Relaxed surfaces of CaMgTm5S8 (Immm)

Miller indices refer to the conventional cell with roughly a = 7.6 Å, b = 7.6 Å, c = 10.8 Å. A slab's termination, or an adsorbate's site, needn't be the most stable one. Unless it was free, the lattice is the bulk crystal's, which may come from another functional.

A (110) slab (2 Ca, 2 Mg, 16 S and 10 Tm atoms), relaxed in r2SCAN with the first 15 atoms held:
30
Lattice="7.6343 0 0 -0.0071 7.6343 0 0 0 23.4754" pbc="T T F"
Tm 3.817 0 10.39
S 1.877 1.879 10.43
S 5.755 1.877 10.39
Tm -0.004 3.817 10.39
Ca 3.814 3.817 10.39
S 1.872 5.757 10.39
S 5.75 5.756 10.351
S 0.038 0.038 13.046
S 3.797 0.041 13.088
Mg 1.917 1.919 13.088
Tm 5.735 1.919 13.088
S 0.038 3.797 13.088
S 3.796 3.8 13.13
Tm 1.914 5.736 13.088
Tm 5.731 5.736 13.088
S 7.6 7.607 7.327
S 3.815 3.818 7.515
S 7.587 3.831 7.57
S 3.824 7.59 7.57
Tm 5.73 1.876 7.845
Tm 1.871 5.732 7.845
Tm 1.873 1.875 7.877
Mg 5.806 5.811 7.914
Tm 3.839 0.026 15.65
S 1.94 1.942 15.709
Tm 0.022 3.839 15.65
Ca 0.029 0.029 15.833
S 5.737 1.941 15.82
S 1.935 5.739 15.82
S 5.733 5.738 15.803

A (001) slab (2 Ca, 2 Mg, 16 S and 10 Tm atoms), relaxed in r2SCAN with the first 15 atoms held:
30
Lattice="7.6095 0 0 0 7.652 0 0 0 23.4454" pbc="T T F"
S 0 0 10.306
S 0 3.826 10.307
S 3.805 0 10.394
Tm 1.902 1.913 10.35
Tm 5.707 1.913 10.35
S 3.805 3.826 10.395
Tm 1.902 5.739 10.35
Tm 5.707 5.739 10.35
Ca 0 0 13.051
Mg 3.805 0 13.051
S 1.96 1.915 13.051
S 5.649 1.915 13.051
Tm 0 3.826 13.051
S 1.96 5.737 13.051
S 5.649 5.737 13.051
Ca 3.805 3.826 7.556
S 1.888 1.908 7.664
S 5.721 1.908 7.664
S 1.888 5.744 7.664
S 5.721 5.744 7.664
Tm 3.805 0 7.751
Mg 0 3.826 7.765
Tm 1.892 1.971 15.589
Tm 5.718 1.971 15.589
Tm 1.892 5.681 15.589
Tm 5.718 5.681 15.589
S 3.805 0 15.778
S 0 0 15.944
S 0 3.826 15.882
S 3.805 3.826 16.146
